Relaxed structures from a DFT study of N2H4 adsorbed on Ru(0001) precovered with 11.8 O per nm²

They can include metastable forms and reference structures, such as a clean host or a free molecule. Learned potentials proposed many of the starting structures, and made any amorphous part.

A slab (H4N2O12Ru64), relaxed in rev-vdW-DF2 with the first 32 atoms held:
82
Lattice="10.8425 0 0 -5.4212 9.3898 0 0 0 22.5" pbc="T T F"
Ru 0 1.565 6
Ru 2.711 1.565 6
Ru 5.421 1.565 6
Ru 8.132 1.565 6
Ru -1.355 3.912 6
Ru 1.355 3.912 6
Ru 4.066 3.912 6
Ru 6.777 3.912 6
Ru -2.711 6.26 6
Ru 0 6.26 6
Ru 2.711 6.26 6
Ru 5.421 6.26 6
Ru -4.066 8.607 6
Ru -1.355 8.607 6
Ru 1.355 8.607 6
Ru 4.066 8.607 6
Ru 1.355 0.783 8.138
Ru 4.066 0.783 8.138
Ru 6.777 0.783 8.138
Ru 9.487 0.783 8.138
Ru 0 3.13 8.138
Ru 2.711 3.13 8.138
Ru 5.421 3.13 8.138
Ru 8.132 3.13 8.138
Ru -1.355 5.477 8.138
Ru 1.355 5.477 8.138
Ru 4.066 5.477 8.138
Ru 6.777 5.477 8.138
Ru -2.711 7.825 8.138
Ru 0 7.825 8.138
Ru 2.711 7.825 8.138
Ru 5.421 7.825 8.138
Ru 2.708 1.578 10.24
Ru 4.045 3.907 10.247
Ru 1.353 8.604 10.224
Ru 4.076 8.603 10.249
Ru -0.007 1.567 10.306
Ru 5.419 1.574 10.313
Ru 8.128 1.58 10.25
Ru -1.369 3.905 10.251
Ru 1.366 3.904 10.251
Ru 6.786 3.909 10.273
Ru -2.719 6.274 10.258
Ru 0.007 6.254 10.317
Ru 2.696 6.25 10.31
Ru 5.417 6.274 10.266
Ru -4.074 8.598 10.267
Ru -1.365 8.602 10.252
Ru 1.337 0.801 12.417
Ru 4.087 0.806 12.411
Ru 6.762 0.813 12.426
Ru 9.508 0.797 12.436
Ru -0.012 3.123 12.379
Ru 2.724 3.111 12.435
Ru 5.415 3.105 12.42
Ru -1.355 5.508 12.417
Ru 4.056 5.491 12.406
Ru 0.02 7.831 12.37
Ru 2.691 7.815 12.39
Ru 8.14 3.108 12.469
Ru 6.78 5.492 12.514
Ru -2.691 7.811 12.487
Ru 5.388 7.84 12.47
Ru 1.345 5.574 12.558
O 1.332 3.871 13.615
O -1.275 8.624 13.65
O 8.144 1.548 13.68
O 2.708 1.556 13.664
O -1.294 3.925 13.655
O 4.059 3.92 13.653
O 6.748 3.852 13.671
O -2.637 6.259 13.729
O 5.339 6.275 13.695
O 1.337 8.597 13.652
O 4.02 8.609 13.667
O -4.095 8.658 13.664
N 1.287 6.108 14.714
H 1.135 7.121 14.829
H 0.451 5.62 15.062
H 3.198 6.277 15.275
H 2.579 4.749 15.403
N 2.373 5.741 15.569

A slab (H4N2O12Ru64), relaxed in rev-vdW-DF2 with the first 32 atoms held:
82
Lattice="10.8425 0 0 -5.4212 9.3898 0 0 0 22.5" pbc="T T F"
Ru 0 1.565 6
Ru 2.711 1.565 6
Ru 5.421 1.565 6
Ru 8.132 1.565 6
Ru -1.355 3.912 6
Ru 1.355 3.912 6
Ru 4.066 3.912 6
Ru 6.777 3.912 6
Ru -2.711 6.26 6
Ru 0 6.26 6
Ru 2.711 6.26 6
Ru 5.421 6.26 6
Ru -4.066 8.607 6
Ru -1.355 8.607 6
Ru 1.355 8.607 6
Ru 4.066 8.607 6
Ru 1.355 0.783 8.138
Ru 4.066 0.783 8.138
Ru 6.777 0.783 8.138
Ru 9.487 0.783 8.138
Ru 0 3.13 8.138
Ru 2.711 3.13 8.138
Ru 5.421 3.13 8.138
Ru 8.132 3.13 8.138
Ru -1.355 5.477 8.138
Ru 1.355 5.477 8.138
Ru 4.066 5.477 8.138
Ru 6.777 5.477 8.138
Ru -2.711 7.825 8.138
Ru 0 7.825 8.138
Ru 2.711 7.825 8.138
Ru 5.421 7.825 8.138
Ru 0.002 1.575 10.244
Ru 8.117 1.573 10.247
Ru -4.065 8.613 10.229
Ru 1.347 8.618 10.232
Ru 2.699 1.568 10.282
Ru 5.426 1.565 10.283
Ru -1.361 3.917 10.286
Ru 1.345 3.91 10.262
Ru 4.062 3.916 10.252
Ru 6.778 3.913 10.264
Ru -2.711 6.256 10.266
Ru -0.008 6.259 10.262
Ru 2.711 6.252 10.272
Ru 5.419 6.253 10.27
Ru -1.359 8.602 10.281
Ru 4.06 8.604 10.322
Ru 9.484 0.747 12.402
Ru 1.366 0.777 12.377
Ru 4.055 0.783 12.387
Ru 6.751 0.778 12.392
Ru 2.72 3.087 12.403
Ru 5.409 3.084 12.403
Ru 2.733 7.839 12.43
Ru 5.405 7.842 12.431
Ru -2.687 7.856 12.403
Ru -0.023 7.855 12.398
Ru 0.023 3.113 12.475
Ru 8.104 3.113 12.479
Ru -1.358 5.515 12.48
Ru 1.357 5.472 12.507
Ru 4.067 5.498 12.495
Ru 6.777 5.475 12.511
O 0.025 1.49 13.655
O 8.103 1.49 13.656
O 1.414 3.831 13.695
O 4.067 3.781 13.673
O 6.715 3.831 13.697
O -1.355 3.91 13.667
O -2.682 6.345 13.693
O -0.026 6.344 13.685
O 2.727 6.319 13.699
O 5.406 6.324 13.7
O -4.005 8.662 13.657
O 1.312 8.652 13.653
N 3.901 0.841 14.59
H 2.893 0.85 14.8
H 4.251 1.762 14.888
H 0.045 9.144 15.225
H -1.396 8.357 15.282
N -0.943 9.255 15.486

A slab (H4N2O12Ru64), relaxed in rev-vdW-DF2 with the first 32 atoms held:
82
Lattice="10.8425 0 0 -5.4212 9.3898 0 0 0 22.5" pbc="T T F"
Ru 0 1.565 6
Ru 2.711 1.565 6
Ru 5.421 1.565 6
Ru 8.132 1.565 6
Ru -1.355 3.912 6
Ru 1.355 3.912 6
Ru 4.066 3.912 6
Ru 6.777 3.912 6
Ru -2.711 6.26 6
Ru 0 6.26 6
Ru 2.711 6.26 6
Ru 5.421 6.26 6
Ru -4.066 8.607 6
Ru -1.355 8.607 6
Ru 1.355 8.607 6
Ru 4.066 8.607 6
Ru 1.355 0.783 8.138
Ru 4.066 0.783 8.138
Ru 6.777 0.783 8.138
Ru 9.487 0.783 8.138
Ru 0 3.13 8.138
Ru 2.711 3.13 8.138
Ru 5.421 3.13 8.138
Ru 8.132 3.13 8.138
Ru -1.355 5.477 8.138
Ru 1.355 5.477 8.138
Ru 4.066 5.477 8.138
Ru 6.777 5.477 8.138
Ru -2.711 7.825 8.138
Ru 0 7.825 8.138
Ru 2.711 7.825 8.138
Ru 5.421 7.825 8.138
Ru 0 1.589 10.248
Ru -1.334 3.906 10.249
Ru 6.749 3.908 10.248
Ru -1.379 8.604 10.243
Ru 4.038 8.599 10.248
Ru 2.702 1.567 10.308
Ru 5.42 1.567 10.263
Ru 8.099 1.552 10.325
Ru 1.332 3.907 10.254
Ru 4.077 3.908 10.251
Ru -2.719 6.277 10.253
Ru -0.01 6.262 10.309
Ru 2.708 6.276 10.252
Ru 5.415 6.264 10.311
Ru -4.054 8.597 10.251
Ru 1.36 8.611 10.267
Ru 1.381 0.797 12.429
Ru 4.037 0.791 12.413
Ru 9.502 0.788 12.379
Ru 2.712 3.112 12.421
Ru 8.142 3.142 12.383
Ru -1.329 5.491 12.431
Ru 1.337 5.487 12.421
Ru 4.094 5.487 12.425
Ru 6.757 5.495 12.42
Ru -0.004 7.8 12.412
Ru 5.423 7.806 12.422
Ru -0.007 3.128 12.461
Ru 5.41 3.132 12.457
Ru -2.716 7.827 12.454
Ru 2.705 7.817 12.461
Ru 6.878 0.834 12.697
O -1.349 8.608 13.647
O -0.006 1.555 13.667
O 5.303 1.573 13.695
O -1.369 3.912 13.67
O 1.362 3.914 13.653
O 4.058 3.921 13.665
O 6.788 3.924 13.657
O 2.721 6.242 13.654
O -2.708 6.256 13.657
O 1.305 8.483 13.71
O -4.071 8.611 13.662
O 4.075 8.616 13.657
N 7.719 1.235 14.827
H 8.67 1.626 14.807
H 7.796 0.255 15.136
H 6.94 2.939 15.478
H 6.016 1.604 15.781
N 6.978 1.959 15.791

A slab (H4N2O12Ru64), relaxed in rev-vdW-DF2 with the first 32 atoms held:
82
Lattice="10.8425 0 0 -5.4212 9.3898 0 0 0 22.5" pbc="T T F"
Ru 0 1.565 6
Ru 2.711 1.565 6
Ru 5.421 1.565 6
Ru 8.132 1.565 6
Ru -1.355 3.912 6
Ru 1.355 3.912 6
Ru 4.066 3.912 6
Ru 6.777 3.912 6
Ru -2.711 6.26 6
Ru 0 6.26 6
Ru 2.711 6.26 6
Ru 5.421 6.26 6
Ru -4.066 8.607 6
Ru -1.355 8.607 6
Ru 1.355 8.607 6
Ru 4.066 8.607 6
Ru 1.355 0.783 8.138
Ru 4.066 0.783 8.138
Ru 6.777 0.783 8.138
Ru 9.487 0.783 8.138
Ru 0 3.13 8.138
Ru 2.711 3.13 8.138
Ru 5.421 3.13 8.138
Ru 8.132 3.13 8.138
Ru -1.355 5.477 8.138
Ru 1.355 5.477 8.138
Ru 4.066 5.477 8.138
Ru 6.777 5.477 8.138
Ru -2.711 7.825 8.138
Ru 0 7.825 8.138
Ru 2.711 7.825 8.138
Ru 5.421 7.825 8.138
Ru -0.01 1.571 10.246
Ru 8.131 1.567 10.248
Ru 1.348 3.917 10.247
Ru 4.061 3.915 10.247
Ru 6.776 3.921 10.25
Ru -0.002 6.258 10.246
Ru -4.07 8.608 10.244
Ru 1.353 8.611 10.245
Ru 2.702 1.571 10.282
Ru 5.424 1.569 10.284
Ru -1.363 3.917 10.313
Ru -2.718 6.256 10.25
Ru 2.71 6.262 10.291
Ru 5.419 6.261 10.292
Ru -1.358 8.603 10.281
Ru 4.063 8.607 10.291
Ru 1.393 0.789 12.385
Ru 4.057 0.783 12.385
Ru 6.726 0.787 12.398
Ru -0.008 3.136 12.406
Ru 2.73 3.088 12.394
Ru 5.401 3.089 12.393
Ru 8.133 3.134 12.409
Ru -1.359 5.477 12.409
Ru -2.685 7.867 12.392
Ru -0.026 7.866 12.387
Ru 9.482 0.807 12.474
Ru 1.333 5.467 12.473
Ru 4.068 5.458 12.519
Ru 6.795 5.468 12.478
Ru 2.697 7.833 12.513
Ru 5.439 7.833 12.517
O 0.053 1.605 13.652
O 8.075 1.604 13.657
O 1.348 3.846 13.653
O 4.066 3.757 13.7
O 6.782 3.846 13.658
O 2.682 6.242 13.703
O 5.448 6.245 13.709
O -2.649 6.294 13.662
O -0.062 6.293 13.655
O 4.067 8.641 13.703
O -3.934 8.69 13.696
O 1.236 8.679 13.696
N 3.92 0.853 14.592
H 2.923 0.998 14.802
H 4.391 1.716 14.894
H -0.091 8.969 15.233
H -1.623 8.36 15.26
N -1.063 9.192 15.479
